Relaxed structures: Cmcm Y3Ge4(001) on P63/mmc Ru(10-10)

2 cells of Y3Ge4(001) on 4 of Ru(10-10), with [100] along [0001]; the film is strained by +4.9% and +1.5% in the plane and −2.1% along its normal. The learned potential PET-MAD placed the film on the substrate, for up to three pairs of terminations. DFT then relaxed up to 6 Å on each side of the interface, with the rest of the substrate held and the rest of the film rigid, and the same atoms of each slab alone.

The interface (16 Ge, 40 Ru and 12 Y atoms), relaxed in r2SCAN+rVV10:
68
Lattice="0 4.2669 0 -10.7966 0 0 0 0 38.4" pbc="T T F"
Ru -8.097 3.196 7.401
Ru -5.397 3.196 7.401
Ru -2.698 3.196 7.401
Ru 0.001 3.196 7.401
Ru -9.445 1.063 8.063
Ru -6.746 1.063 8.063
Ru -4.047 1.063 8.063
Ru -1.348 1.063 8.063
Ru -9.448 3.199 9.586
Ru -6.749 3.199 9.586
Ru -4.05 3.199 9.586
Ru -1.35 3.199 9.586
Ru -8.098 1.065 10.356
Ru -5.399 1.065 10.356
Ru -2.699 1.065 10.356
Ru 0 1.065 10.356
Ru -8.098 3.2 11.941
Ru -5.399 3.2 11.941
Ru -2.7 3.2 11.941
Ru -0.001 3.2 11.941
Ru -9.443 1.066 12.708
Ru -6.755 1.066 12.693
Ru -4.049 1.066 12.7
Ru -1.35 1.066 12.714
Ru -9.434 3.2 14.277
Ru -6.753 3.2 14.258
Ru -4.056 3.2 14.272
Ru -1.359 3.2 14.3
Ru -10.788 1.067 15.039
Ru -8.075 1.067 15.049
Ru -5.419 1.067 14.997
Ru -2.723 1.066 15.053
Ru -10.782 3.2 16.522
Ru -5.434 3.2 16.541
Ru -8.063 3.2 16.558
Ru -2.717 3.2 16.583
Ru -4.089 1.066 17.311
Ru -9.439 1.067 17.369
Ru -1.371 1.066 17.36
Ru -6.708 1.067 17.49
Ge -1.344 3.2 18.733
Ge -9.136 3.201 18.768
Ge -2.96 1.067 19.416
Y -5.255 3.201 19.422
Ge -7.478 1.068 19.862
Y -10.673 1.067 20.148
Ge -5.738 1.067 21.905
Y -8.181 3.203 21.97
Ge -0.371 3.2 22.081
Y -2.817 1.072 22.229
Ge -7.372 1.074 23.971
Ge -1.974 3.207 23.971
Y -10.502 1.065 24.114
Y -5.103 3.198 24.114
Ge -3.286 1.078 25.477
Ge -8.684 3.211 25.477
Y -6.883 1.076 26.86
Y -1.485 3.209 26.86
Ge -10.005 1.077 26.979
Ge -4.606 3.21 26.979
Y -3.874 1.075 28.968
Ge -0.897 1.078 28.985
Y -9.272 3.209 28.968
Ge -6.295 3.212 28.985
Ge -10.089 1.074 30.995
Y -6.802 1.078 30.951
Ge -4.691 3.208 30.995
Y -1.403 3.211 30.951

The strained slab of Cmcm Y3Ge4(001) alone (16 Ge and 12 Y atoms), relaxed in r2SCAN+rVV10:
28
Lattice="0 4.2669 0 -10.7966 0 0 0 0 25.6" pbc="T T F"
Ge -2.681 1.079 6.694
Ge -8.005 3.213 6.667
Y -10.483 1.076 7.782
Y -5.077 3.21 7.799
Ge -7.458 1.078 8.025
Ge -2.01 3.212 7.973
Ge -5.742 1.075 9.835
Ge -0.346 3.208 9.833
Y -2.792 1.078 10.002
Y -8.198 3.212 10.004
Ge -7.421 1.081 11.882
Ge -2.023 3.215 11.882
Y -10.551 1.072 12.026
Y -5.153 3.205 12.026
Ge -3.335 1.085 13.389
Ge -8.733 3.219 13.389
Y -6.933 1.083 14.771
Y -1.534 3.216 14.771
Ge -10.054 1.084 14.89
Ge -4.656 3.218 14.89
Y -3.923 1.083 16.879
Ge -0.946 1.086 16.896
Y -9.322 3.216 16.879
Ge -6.344 3.219 16.896
Ge -10.139 1.082 18.906
Y -6.851 1.085 18.863
Ge -4.74 3.215 18.906
Y -1.453 3.219 18.863

The interface (16 Ge, 40 Ru and 12 Y atoms), relaxed in r2SCAN+rVV10:
68
Lattice="0 4.2669 0 -10.7966 0 0 0 0 38.4" pbc="T T F"
Ru -8.097 3.196 7.178
Ru -5.397 3.196 7.178
Ru -2.698 3.196 7.178
Ru 0.001 3.196 7.178
Ru -9.445 1.063 7.84
Ru -6.746 1.063 7.84
Ru -4.047 1.063 7.84
Ru -1.348 1.063 7.84
Ru -9.448 3.199 9.364
Ru -6.749 3.199 9.364
Ru -4.05 3.199 9.364
Ru -1.35 3.199 9.364
Ru -8.098 1.065 10.133
Ru -5.399 1.065 10.133
Ru -2.699 1.065 10.133
Ru 0 1.065 10.133
Ru -8.098 3.2 11.718
Ru -5.399 3.2 11.718
Ru -2.7 3.2 11.718
Ru -0.001 3.2 11.718
Ru -9.451 1.059 12.475
Ru -6.741 1.062 12.472
Ru -4.053 1.073 12.475
Ru -1.343 1.07 12.472
Ru -9.455 3.177 14.069
Ru -6.74 3.181 14.062
Ru -4.057 3.223 14.068
Ru -1.341 3.218 14.062
Ru -8.083 1.053 14.776
Ru -5.405 1.063 14.822
Ru -2.685 1.08 14.776
Ru -0.007 1.07 14.822
Ru -8.084 3.171 16.282
Ru -2.686 3.229 16.282
Ru -5.397 3.223 16.405
Ru 0.001 3.177 16.405
Ru -9.444 0.975 17.053
Ru -6.768 1.01 17.129
Ru -1.37 1.123 17.127
Ru -4.046 1.158 17.055
Ge -0.049 0.019 18.928
Ge -5.453 2.135 18.92
Y -8.423 2.524 19.055
Y -3.017 3.885 19.055
Y -6.078 0.008 21.088
Ge -9.034 0.252 21.11
Ge -3.635 1.896 21.111
Y -0.681 2.144 21.096
Ge -10.69 0.013 23.035
Ge -5.293 2.136 23.033
Y -8.403 2.238 23.192
Y -3.005 4.177 23.192
Ge -1.167 2.132 24.552
Ge -6.566 4.265 24.552
Y -10.159 0.024 25.929
Y -4.761 2.158 25.929
Ge -2.488 0.013 26.071
Ge -7.886 2.147 26.071
Y -7.105 0.017 27.966
Y -1.707 2.15 27.966
Ge -4.196 0.02 28.086
Ge -9.594 2.153 28.086
Ge -2.48 0.019 29.985
Ge -7.878 2.152 29.985
Y -10.202 0.019 30.152
Y -4.804 2.153 30.152
Ge -7.214 0.016 31.239
Ge -1.816 2.149 31.239

The strained slab of Cmcm Y3Ge4(001) alone (16 Ge and 12 Y atoms), relaxed in r2SCAN+rVV10:
28
Lattice="0 4.2669 0 -10.7966 0 0 0 0 25.6" pbc="T T F"
Ge -10.536 0.017 6.685
Ge -5.138 2.151 6.686
Y -3.07 0.018 6.753
Y -8.468 2.151 6.753
Ge -8.969 0.018 8.706
Y -5.991 0.018 8.738
Ge -3.571 2.152 8.706
Y -0.592 2.151 8.738
Ge -10.658 0.017 10.72
Ge -5.26 2.151 10.72
Y -2.99 0.017 10.849
Y -8.389 2.15 10.849
Ge -6.543 0.007 12.205
Ge -1.144 2.141 12.205
Y -10.136 0.033 13.582
Y -4.738 2.167 13.582
Ge -2.465 0.022 13.725
Ge -7.863 2.155 13.725
Y -7.082 0.026 15.62
Y -1.684 2.159 15.62
Ge -4.173 0.029 15.739
Ge -9.571 2.162 15.739
Ge -2.457 0.028 17.638
Ge -7.855 2.162 17.638
Y -10.179 0.028 17.806
Y -4.781 2.162 17.806
Ge -7.191 0.025 18.892
Ge -1.793 2.158 18.892

The interface (16 Ge, 40 Ru and 12 Y atoms), relaxed in r2SCAN+rVV10:
68
Lattice="0 4.2669 0 -10.7966 0 0 0 0 38.4" pbc="T T F"
Ru -8.097 3.196 7.292
Ru -5.397 3.196 7.292
Ru -2.698 3.196 7.292
Ru 0.001 3.196 7.292
Ru -9.445 1.063 7.954
Ru -6.746 1.063 7.954
Ru -4.047 1.063 7.954
Ru -1.348 1.063 7.954
Ru -9.448 3.199 9.478
Ru -6.749 3.199 9.478
Ru -4.05 3.199 9.478
Ru -1.35 3.199 9.478
Ru -8.098 1.065 10.247
Ru -5.399 1.065 10.247
Ru -2.699 1.065 10.247
Ru 0 1.065 10.247
Ru -8.098 3.2 11.832
Ru -5.399 3.2 11.832
Ru -2.7 3.2 11.832
Ru -0.001 3.2 11.832
Ru -9.441 1.061 12.591
Ru -6.752 1.068 12.589
Ru -4.048 1.071 12.593
Ru -1.357 1.064 12.58
Ru -9.43 3.19 14.181
Ru -6.751 3.212 14.179
Ru -4.048 3.21 14.189
Ru -1.361 3.189 14.168
Ru -8.073 1.073 14.945
Ru -5.414 1.079 14.91
Ru -2.696 1.066 14.934
Ru -0.005 1.064 14.872
Ru -5.41 3.227 16.421
Ru -0.02 3.191 16.398
Ru -8.082 3.178 16.492
Ru -2.691 3.218 16.497
Ru -9.475 1.018 17.143
Ru -1.332 1.022 17.21
Ru -4.038 1.114 17.179
Ru -6.711 1.116 17.363
Ge -8.174 4.152 18.93
Ge -2.69 1.743 19.136
Y -10.553 2.531 19.247
Y -4.991 3.656 19.229
Ge -7.131 1.891 20.086
Ge -1.149 0.189 20.887
Y -8.471 4.191 21.899
Y -3.067 2.147 22.042
Ge -5.325 4.265 22.138
Ge -10.74 2.144 22.193
Ge -9.086 2.098 24.105
Y -6.152 2.117 24.104
Ge -3.687 4.231 24.105
Y -0.754 4.251 24.104
Ge -10.758 2.126 26.067
Ge -5.36 4.259 26.067
Y -3.091 2.116 26.211
Y -8.489 4.25 26.211
Ge -6.704 2.116 27.606
Ge -1.306 4.25 27.606
Y -10.314 2.117 28.98
Y -4.916 4.251 28.98
Ge -2.641 2.119 29.089
Ge -8.04 4.253 29.089
Y -7.321 2.12 31.002
Y -1.923 4.254 31.002
Ge -4.139 2.116 31.124
Ge -9.537 4.25 31.124

The strained slab of Cmcm Y3Ge4(001) alone (16 Ge and 12 Y atoms), relaxed in r2SCAN+rVV10:
28
Lattice="0 4.2669 0 -10.7966 0 0 0 0 25.6" pbc="T T F"
Ge -2.854 2.113 6.679
Ge -8.252 4.247 6.679
Y -10.404 2.113 7.161
Y -5.006 4.246 7.161
Ge -7.177 2.112 7.853
Ge -1.779 4.245 7.853
Y -3.068 2.112 9.768
Y -8.466 4.246 9.768
Ge -10.698 2.124 9.994
Ge -5.3 4.258 9.994
Ge -9.038 2.104 11.871
Y -6.104 2.124 11.87
Ge -3.64 4.237 11.871
Y -0.706 4.257 11.87
Ge -10.71 2.132 13.833
Ge -5.312 4.266 13.833
Y -3.043 2.123 13.977
Y -8.442 4.256 13.977
Ge -6.657 2.123 15.372
Ge -1.258 4.256 15.372
Y -10.266 2.124 16.747
Y -4.868 4.257 16.747
Ge -2.594 2.125 16.855
Ge -7.992 4.259 16.855
Y -7.273 2.127 18.769
Y -1.875 4.26 18.769
Ge -4.091 2.123 18.89
Ge -9.489 4.256 18.89
